Relaxed structures: Fm-3m Au(111) on F-43m GaP(110)

17 cells of Au(111) on 6 of GaP(110), with [2-31] along [1-10]; the film is strained by +2.1% and −1.4% in the plane and −0.6% along its normal. The learned potential PET-MAD placed the film on the substrate, for up to three pairs of terminations. DFT then relaxed up to 6 Å on each side of the interface, with the rest of the substrate held and the rest of the film rigid, and the same atoms of each slab alone.

The interface (Au85Ga60P60), relaxed in r2SCAN+rVV10:
205
Lattice="7.6854 0 0 0 16.3033 0 0 0 43.2" pbc="T T F"
P 3.837 1.202 6.995
P 7.679 1.202 6.995
P 3.837 6.637 6.995
P 7.679 6.637 6.995
P 3.837 12.071 6.995
P 7.679 12.071 6.995
Ga 1.916 2.338 7.595
Ga 5.758 2.338 7.595
Ga 1.916 7.773 7.595
Ga 5.758 7.773 7.595
Ga 1.916 13.207 7.595
Ga 5.758 13.207 7.595
Ga -0.001 0.001 9.044
Ga 3.842 0.001 9.044
Ga -0.001 5.435 9.044
Ga 3.842 5.435 9.044
Ga -0.001 10.87 9.044
Ga 3.842 10.87 9.044
P 1.919 4.078 9.13
P 5.762 4.078 9.13
P 1.919 9.512 9.13
P 5.762 9.512 9.13
P 1.919 14.946 9.13
P 5.762 14.946 9.13
P -0.001 1.336 11.022
P 3.842 1.336 11.022
P -0.001 6.77 11.022
P 3.842 6.77 11.022
P -0.001 12.205 11.022
P 3.842 12.205 11.022
Ga 1.922 2.704 11.059
Ga 5.765 2.704 11.059
Ga 1.922 8.138 11.059
Ga 5.765 8.138 11.059
Ga 1.922 13.572 11.059
Ga 5.765 13.572 11.059
Ga 0 0 12.958
Ga 3.843 0 12.958
P 1.921 4.076 12.958
P 5.764 4.076 12.958
Ga 0 5.434 12.958
Ga 3.843 5.434 12.958
P 1.921 9.51 12.958
P 5.764 9.51 12.958
Ga 0 10.869 12.958
Ga 3.843 10.869 12.958
P 1.921 14.945 12.958
P 5.764 14.945 12.958
P 0 1.359 14.879
P 3.843 1.359 14.879
Ga 1.921 2.717 14.879
Ga 5.764 2.717 14.879
P 0 6.793 14.879
P 3.843 6.793 14.879
Ga 1.921 8.152 14.879
Ga 5.764 8.152 14.879
P 0 12.227 14.879
P 3.843 12.227 14.879
Ga 1.921 13.586 14.879
Ga 5.764 13.586 14.879
Ga 0 0 16.8
Ga 3.843 0 16.8
P 1.921 4.076 16.8
P 5.764 4.076 16.8
Ga 0 5.434 16.8
Ga 3.843 5.434 16.8
P 1.921 9.51 16.8
P 5.764 9.51 16.8
Ga 0 10.869 16.8
Ga 3.843 10.869 16.8
P 1.921 14.945 16.8
P 5.764 14.945 16.8
P 0 1.359 18.722
P 3.843 1.359 18.722
Ga 1.921 2.717 18.722
Ga 5.764 2.717 18.722
P 0 6.793 18.722
P 3.843 6.793 18.722
Ga 1.921 8.152 18.722
Ga 5.764 8.152 18.722
P 0 12.227 18.722
P 3.843 12.227 18.722
Ga 1.921 13.586 18.722
Ga 5.764 13.586 18.722
Ga 3.834 0.002 20.646
P 5.756 4.077 20.639
Ga 0 5.428 20.647
Ga 3.83 5.423 20.643
P 5.758 9.511 20.641
Ga 0.005 10.853 20.634
Ga 3.835 10.859 20.637
P 5.764 14.967 20.62
Ga 0.01 16.298 20.641
P 1.913 4.059 20.658
P 1.925 9.497 20.654
P 1.928 14.937 20.66
Ga 5.747 2.701 22.545
P 7.679 6.823 22.542
Ga 5.74 8.131 22.545
P 3.868 12.227 22.546
P 0.004 12.257 22.518
Ga 5.764 13.576 22.496
P 3.821 1.351 22.58
P 7.656 1.355 22.558
Ga 1.898 2.687 22.585
P 3.844 6.767 22.575
Ga 1.937 8.125 22.579
Ga 1.941 13.56 22.582
Ga 0.031 5.481 24.442
P 1.971 9.564 24.428
Ga 0.019 10.861 24.367
Ga 7.578 16.276 24.44
P 1.897 4.072 24.468
P 5.812 4.061 24.461
Ga 3.837 5.424 24.511
P 5.819 9.474 24.472
Ga 3.88 10.921 24.492
P 1.814 14.896 24.525
P 5.684 14.855 24.462
Ga 3.779 16.278 24.488
Au 6.236 2.405 26.169
Au 5.591 13.118 26.18
Au 6.483 8.031 26.288
Au 1.189 6.544 26.54
Au 3.892 7.022 26.523
Au 0.584 13.909 26.518
Au 3.522 1.448 26.586
Au 2.915 12.138 26.614
Au 1.336 3.336 26.683
Au 0.69 0.622 26.77
Au 2.049 9.174 26.769
Au 0.067 11.242 26.833
Au 3.13 14.932 26.817
Au 3.97 4.242 26.944
Au 6.525 5.28 26.858
Au 5.003 10.363 26.866
Au 5.768 15.996 26.875
Au 0.128 2.179 29.045
Au 6.007 6.984 29.043
Au 3.804 8.816 29.004
Au 6.929 12.735 29.043
Au 2.415 0.212 29.091
Au 5.136 1.212 29.104
Au 2.85 3.023 29.136
Au 0.643 5.005 29.066
Au 3.29 5.989 29.108
Au 1.05 7.88 29.091
Au 6.57 9.781 29.085
Au 1.59 10.741 29.115
Au 4.273 11.752 29.137
Au 1.974 13.585 29.083
Au 4.697 14.581 29.099
Au 7.437 15.523 29.107
Au 5.614 4.025 29.166
Au 6.782 0.826 31.436
Au 1.81 1.785 31.436
Au 4.522 2.744 31.436
Au 7.234 3.703 31.436
Au 2.262 4.662 31.436
Au 4.974 5.621 31.436
Au 0.001 6.58 31.436
Au 2.714 7.539 31.436
Au 5.426 8.498 31.436
Au 0.453 9.457 31.436
Au 3.166 10.416 31.436
Au 5.878 11.375 31.436
Au 0.905 12.334 31.436
Au 3.618 13.293 31.436
Au 6.33 14.252 31.436
Au 1.357 15.211 31.436
Au 4.07 16.171 31.436
Au 0.754 0.5 33.793
Au 3.466 1.459 33.793
Au 6.179 2.418 33.793
Au 1.206 3.377 33.793
Au 3.918 4.336 33.793
Au 6.631 5.295 33.793
Au 1.658 6.254 33.793
Au 4.37 7.213 33.793
Au 7.083 8.172 33.793
Au 2.11 9.131 33.793
Au 4.822 10.09 33.793
Au 7.535 11.049 33.793
Au 2.562 12.008 33.793
Au 5.274 12.967 33.793
Au 0.301 13.927 33.793
Au 3.014 14.886 33.793
Au 5.726 15.845 33.793
Au 2.412 0.171 36.204
Au 5.124 1.13 36.204
Au 0.151 2.089 36.204
Au 2.864 3.048 36.204
Au 5.576 4.007 36.204
Au 0.603 4.966 36.204
Au 3.316 5.925 36.204
Au 6.028 6.884 36.204
Au 1.055 7.843 36.204
Au 3.768 8.802 36.204
Au 6.48 9.761 36.204
Au 1.507 10.72 36.204
Au 4.22 11.679 36.204
Au 6.932 12.638 36.204
Au 1.96 13.597 36.204
Au 4.672 14.556 36.204
Au 7.385 15.515 36.204

The strained slab of Fm-3m Au(111) alone (Au85), relaxed in r2SCAN+rVV10:
85
Lattice="7.6854 0 0 0 16.3033 0 0 0 23.04" pbc="T T F"
Au 0.783 0.589 6.823
Au 3.495 1.547 6.823
Au 6.207 2.507 6.823
Au 1.235 3.466 6.823
Au 3.948 4.425 6.823
Au 6.659 5.384 6.823
Au 1.686 6.342 6.823
Au 4.398 7.303 6.823
Au 7.11 8.261 6.823
Au 2.137 9.22 6.823
Au 4.85 10.18 6.823
Au 7.564 11.138 6.823
Au 2.591 12.096 6.822
Au 5.303 13.056 6.823
Au 0.331 14.014 6.823
Au 3.044 14.973 6.823
Au 5.756 15.933 6.823
Au 2.435 0.223 9.197
Au 5.147 1.183 9.197
Au 0.174 2.141 9.198
Au 2.887 3.1 9.198
Au 5.599 4.06 9.198
Au 0.625 5.019 9.198
Au 3.338 5.978 9.198
Au 6.051 6.937 9.197
Au 1.078 7.896 9.197
Au 3.79 8.855 9.197
Au 6.503 9.814 9.197
Au 1.53 10.773 9.198
Au 4.242 11.732 9.198
Au 6.955 12.691 9.197
Au 1.983 13.649 9.197
Au 4.695 14.609 9.198
Au 7.408 15.567 9.197
Au 6.793 0.818 11.529
Au 1.82 1.777 11.529
Au 4.533 2.736 11.529
Au 7.245 3.695 11.529
Au 2.272 4.654 11.529
Au 4.985 5.613 11.529
Au 0.012 6.572 11.529
Au 2.724 7.531 11.529
Au 5.437 8.49 11.529
Au 0.464 9.449 11.529
Au 3.176 10.408 11.529
Au 5.889 11.367 11.529
Au 0.916 12.326 11.529
Au 3.628 13.285 11.529
Au 6.341 14.244 11.529
Au 1.368 15.203 11.529
Au 4.08 16.162 11.529
Au 0.764 0.492 13.885
Au 3.477 1.451 13.885
Au 6.189 2.41 13.885
Au 1.216 3.369 13.885
Au 3.929 4.328 13.885
Au 6.641 5.287 13.885
Au 1.668 6.246 13.885
Au 4.381 7.205 13.885
Au 7.093 8.164 13.885
Au 2.12 9.123 13.885
Au 4.833 10.082 13.885
Au 7.545 11.041 13.885
Au 2.572 12 13.885
Au 5.285 12.959 13.885
Au 0.312 13.918 13.885
Au 3.025 14.877 13.885
Au 5.737 15.836 13.885
Au 2.422 0.163 16.296
Au 5.135 1.122 16.296
Au 0.162 2.081 16.296
Au 2.874 3.04 16.296
Au 5.587 3.999 16.296
Au 0.614 4.958 16.296
Au 3.326 5.917 16.296
Au 6.039 6.876 16.296
Au 1.066 7.835 16.296
Au 3.778 8.794 16.296
Au 6.491 9.753 16.296
Au 1.518 10.712 16.296
Au 4.231 11.671 16.296
Au 6.943 12.63 16.296
Au 1.97 13.589 16.296
Au 4.683 14.548 16.296
Au 7.395 15.507 16.296
